Relaxed surfaces of BaLa4O6 (Cmcm)

Miller indices refer to the conventional cell with roughly a = 3.6 Å, b = 12.0 Å, c = 17.8 Å. A slab's termination, or an adsorbate's site, needn't be the most stable one. Unless it was free, the lattice is the bulk crystal's, which may come from another functional.

A (130) slab (6 Ba, 24 La and 36 O atoms), relaxed in RPBE with the first 30 atoms held:
66
Lattice="8.2255 0 0 0 18.2959 0 0 0 24.2722" pbc="T T F"
O 7.497 11.984 10.483
O 7.497 15.46 10.483
O 4.916 4.574 10.628
Ba 2.279 4.574 10.723
Ba 5.129 13.722 10.821
O 2.492 13.722 10.916
O 8.137 2.836 11.061
O 8.137 6.312 11.061
La 5.697 2.466 11.335
La 5.697 6.682 11.335
O 3.288 1.671 11.635
O 3.288 7.477 11.635
La 0.846 0.791 11.907
La 0.846 8.357 11.907
O 6.583 0 12.136
O 6.583 9.148 12.136
La 4.095 9.939 12.365
La 4.095 17.505 12.365
O 1.654 10.819 12.637
O 1.654 16.625 12.637
La 7.469 11.614 12.937
La 7.469 15.83 12.937
O 5.03 11.984 13.211
O 5.03 15.46 13.211
O 2.449 4.574 13.356
Ba 8.038 4.574 13.451
Ba 2.662 13.722 13.549
O 0.025 13.722 13.644
O 5.67 2.836 13.789
O 5.67 6.312 13.789
Ba 4.679 4.574 8.035
O 7.282 4.574 8.087
La 8.161 2.495 8.645
O 2.288 2.771 8.644
O 2.288 6.377 8.644
La 8.161 6.653 8.645
O 5.871 1.486 9.117
O 5.871 7.662 9.117
La 3.188 0.76 9.269
La 3.188 8.388 9.269
O 0.721 0.014 9.472
O 0.721 9.134 9.472
La 6.525 9.989 9.672
La 6.525 17.455 9.672
O 4.126 10.674 9.918
O 4.126 16.769 9.918
La 1.689 11.582 10.26
La 1.689 15.861 10.26
La 3.252 2.435 14.013
La 3.252 6.713 14.013
O 0.815 1.526 14.354
O 0.815 7.622 14.354
La 6.641 0.841 14.6
La 6.641 8.307 14.6
O 4.22 9.162 14.8
O 4.22 18.282 14.8
La 1.753 9.908 15.003
La 1.753 17.536 15.003
O 7.296 10.634 15.155
O 7.296 16.81 15.155
La 5.005 11.643 15.627
O 2.654 11.919 15.628
O 2.654 15.525 15.628
La 5.005 15.801 15.627
Ba 0.262 13.722 16.238
O 5.885 13.722 16.185

A (130) slab (6 Ba, 24 La and 36 O atoms), relaxed in RPBE with the first 40 atoms held:
66
Lattice="8.2255 0 0 0 18.2959 0 0 0 24.2722" pbc="T T F"
Ba 4.679 4.574 6.785
O 7.282 4.574 6.837
La 8.161 2.495 7.395
O 2.288 2.771 7.394
O 2.288 6.377 7.394
La 8.161 6.653 7.395
O 5.871 1.486 7.867
O 5.871 7.662 7.867
La 3.188 0.76 8.019
La 3.188 8.388 8.019
O 0.721 0.014 8.222
O 0.721 9.134 8.222
La 6.525 9.989 8.422
La 6.525 17.455 8.422
O 4.126 10.674 8.668
O 4.126 16.769 8.668
La 1.689 11.582 9.01
La 1.689 15.861 9.01
O 7.497 11.984 9.233
O 7.497 15.46 9.233
O 4.916 4.574 9.378
Ba 2.279 4.574 9.473
Ba 5.129 13.722 9.571
O 2.492 13.722 9.666
O 8.137 2.836 9.811
O 8.137 6.312 9.811
La 5.697 2.466 10.085
La 5.697 6.682 10.085
O 3.288 1.671 10.385
O 3.288 7.477 10.385
La 0.846 0.791 10.657
La 0.846 8.357 10.657
O 6.583 0 10.886
O 6.583 9.148 10.886
La 4.095 9.939 11.115
La 4.095 17.505 11.115
O 1.654 10.819 11.387
O 1.654 16.625 11.387
La 7.469 11.614 11.687
La 7.469 15.83 11.687
O 5.053 12.023 12.068
O 5.053 15.421 12.068
Ba 2.68 13.722 12.303
O 2.336 4.574 12.365
O 5.647 2.717 12.503
O 5.647 6.431 12.503
Ba 7.866 4.574 12.582
O 0.039 13.722 12.552
La 3.192 2.42 12.79
La 3.192 6.728 12.79
O 0.792 1.489 13.131
O 0.792 7.659 13.131
La 6.621 0.788 13.399
La 6.621 8.36 13.399
O 4.223 9.201 13.564
O 4.223 18.243 13.564
La 1.765 9.938 13.759
La 1.765 17.506 13.759
O 7.33 10.628 13.908
O 7.33 16.816 13.908
La 5.015 11.675 14.416
O 2.654 11.933 14.422
O 2.654 15.511 14.422
La 5.015 15.769 14.416
Ba 0.311 13.722 15.045
O 5.889 13.722 15.042

A (130) slab with C added as an adsorbate (6 Ba, 1 C, 24 La and 36 O atoms), relaxed in RPBE with the first 40 atoms held:
67
Lattice="8.2255 0 0 0 18.2959 0 0 0 24.2722" pbc="T T F"
Ba 4.679 4.574 6.785
O 7.282 4.574 6.837
La 8.161 2.495 7.395
O 2.288 2.771 7.394
O 2.288 6.377 7.394
La 8.161 6.653 7.395
O 5.871 1.486 7.867
O 5.871 7.662 7.867
La 3.188 0.76 8.019
La 3.188 8.388 8.019
O 0.721 0.014 8.222
O 0.721 9.134 8.222
La 6.525 9.989 8.422
La 6.525 17.455 8.422
O 4.126 10.674 8.668
O 4.126 16.769 8.668
La 1.689 11.582 9.01
La 1.689 15.861 9.01
O 7.497 11.984 9.233
O 7.497 15.46 9.233
O 4.916 4.574 9.378
Ba 2.279 4.574 9.473
Ba 5.129 13.722 9.571
O 2.492 13.722 9.666
O 8.137 2.836 9.811
O 8.137 6.312 9.811
La 5.697 2.466 10.085
La 5.697 6.682 10.085
O 3.288 1.671 10.385
O 3.288 7.477 10.385
La 0.846 0.791 10.657
La 0.846 8.357 10.657
O 6.583 0 10.886
O 6.583 9.148 10.886
La 4.095 9.939 11.115
La 4.095 17.505 11.115
O 1.654 10.819 11.387
O 1.654 16.625 11.387
La 7.469 11.614 11.687
La 7.469 15.83 11.687
O 5.002 12.018 12.032
O 5.069 15.457 12.063
Ba 2.645 13.74 12.337
O 2.374 4.559 12.435
O 5.583 2.697 12.525
O 5.638 6.502 12.566
O 0.013 13.711 12.552
La 3.221 2.431 12.831
O 0.734 7.514 12.821
Ba 7.959 4.917 12.902
La 3.19 6.716 12.921
O 0.853 1.307 13.111
La 6.602 0.839 13.428
O 4.144 0.081 13.483
La 6.676 8.427 13.457
O 4.257 9.286 13.607
La 1.722 9.824 13.821
O 7.364 16.915 13.839
La 1.735 17.466 13.877
O 7.321 10.848 14.016
C 0.843 7.39 14.263
La 4.902 11.648 14.398
O 2.793 15.545 14.397
O 2.566 11.908 14.498
La 5.081 15.74 14.459
Ba 0.185 13.26 15.059
O 5.817 13.7 15.068

A (130) slab with C added as an adsorbate (6 Ba, 1 C, 24 La and 36 O atoms), relaxed in RPBE with the first 40 atoms held:
67
Lattice="8.2255 0 0 0 18.2959 0 0 0 24.2722" pbc="T T F"
Ba 4.679 4.574 6.785
O 7.282 4.574 6.837
La 8.161 2.495 7.395
O 2.288 2.771 7.394
O 2.288 6.377 7.394
La 8.161 6.653 7.395
O 5.871 1.486 7.867
O 5.871 7.662 7.867
La 3.188 0.76 8.019
La 3.188 8.388 8.019
O 0.721 0.014 8.222
O 0.721 9.134 8.222
La 6.525 9.989 8.422
La 6.525 17.455 8.422
O 4.126 10.674 8.668
O 4.126 16.769 8.668
La 1.689 11.582 9.01
La 1.689 15.861 9.01
O 7.497 11.984 9.233
O 7.497 15.46 9.233
O 4.916 4.574 9.378
Ba 2.279 4.574 9.473
Ba 5.129 13.722 9.571
O 2.492 13.722 9.666
O 8.137 2.836 9.811
O 8.137 6.312 9.811
La 5.697 2.466 10.085
La 5.697 6.682 10.085
O 3.288 1.671 10.385
O 3.288 7.477 10.385
La 0.846 0.791 10.657
La 0.846 8.357 10.657
O 6.583 0 10.886
O 6.583 9.148 10.886
La 4.095 9.939 11.115
La 4.095 17.505 11.115
O 1.654 10.819 11.387
O 1.654 16.625 11.387
La 7.469 11.614 11.687
La 7.469 15.83 11.687
O 5.091 11.989 11.957
O 5.035 15.4 12.042
Ba 2.656 13.66 12.337
O 5.668 2.647 12.517
O 2.36 4.506 12.488
O 5.606 6.471 12.498
O 0.013 13.717 12.538
Ba 7.972 4.225 12.653
La 3.216 2.386 12.814
La 3.253 6.671 13.022
O 1.118 7.883 13.004
O 0.722 1.669 13.081
O 4.105 9.191 13.274
La 6.636 0.692 13.368
La 6.486 8.278 13.615
O 4.241 18.163 13.563
La 1.739 17.528 13.715
O 7.32 10.504 13.869
O 7.333 16.617 14.018
La 1.789 9.909 14.135
O 2.766 11.911 14.404
O 2.566 15.518 14.41
La 4.93 15.753 14.393
La 5.053 11.605 14.464
C 4.132 8.692 14.662
Ba 0.165 14.138 15.048
O 5.82 13.707 15.062

A (130) slab (6 Ba, 24 La and 36 O atoms), relaxed in RPBE with the first 40 atoms held:
66
Lattice="8.2255 0 0 0 18.2959 0 0 0 24.2722" pbc="T T F"
Ba 4.679 4.574 6.785
O 7.282 4.574 6.837
La 8.161 2.495 7.395
O 2.288 2.771 7.394
O 2.288 6.377 7.394
La 8.161 6.653 7.395
O 5.871 1.486 7.867
O 5.871 7.662 7.867
La 3.188 0.76 8.019
La 3.188 8.388 8.019
O 0.721 0.014 8.222
O 0.721 9.134 8.222
La 6.525 9.989 8.422
La 6.525 17.455 8.422
O 4.126 10.674 8.668
O 4.126 16.769 8.668
La 1.689 11.582 9.01
La 1.689 15.861 9.01
O 7.497 11.984 9.233
O 7.497 15.46 9.233
O 4.916 4.574 9.378
Ba 2.279 4.574 9.473
Ba 5.129 13.722 9.571
O 2.492 13.722 9.666
O 8.137 2.836 9.811
O 8.137 6.312 9.811
La 5.697 2.466 10.085
La 5.697 6.682 10.085
O 3.288 1.671 10.385
O 3.288 7.477 10.385
La 0.846 0.791 10.657
La 0.846 8.357 10.657
O 6.583 0 10.886
O 6.583 9.148 10.886
La 4.095 9.939 11.115
La 4.095 17.505 11.115
O 1.654 10.819 11.387
O 1.654 16.625 11.387
La 7.469 11.614 11.687
La 7.469 15.83 11.687
O 5.069 11.982 12.079
O 5.032 15.413 12.052
Ba 2.649 13.692 12.332
O 2.37 4.563 12.355
O 5.674 2.673 12.506
O 5.607 6.424 12.503
Ba 7.951 4.292 12.606
O 0.014 13.726 12.574
La 3.213 2.403 12.793
La 3.232 6.699 12.831
O 0.75 1.702 13.093
O 0.867 7.813 13.096
La 6.654 0.721 13.349
La 6.605 8.299 13.411
O 4.141 9.022 13.487
O 4.243 18.203 13.558
La 1.725 17.556 13.701
O 7.346 10.521 13.844
La 1.74 9.968 13.853
O 7.34 16.653 14.018
O 2.798 11.88 14.402
O 2.566 15.541 14.412
La 4.924 15.825 14.394
La 5.089 11.722 14.454
O 5.822 13.772 15.062
Ba 0.186 14.197 15.071
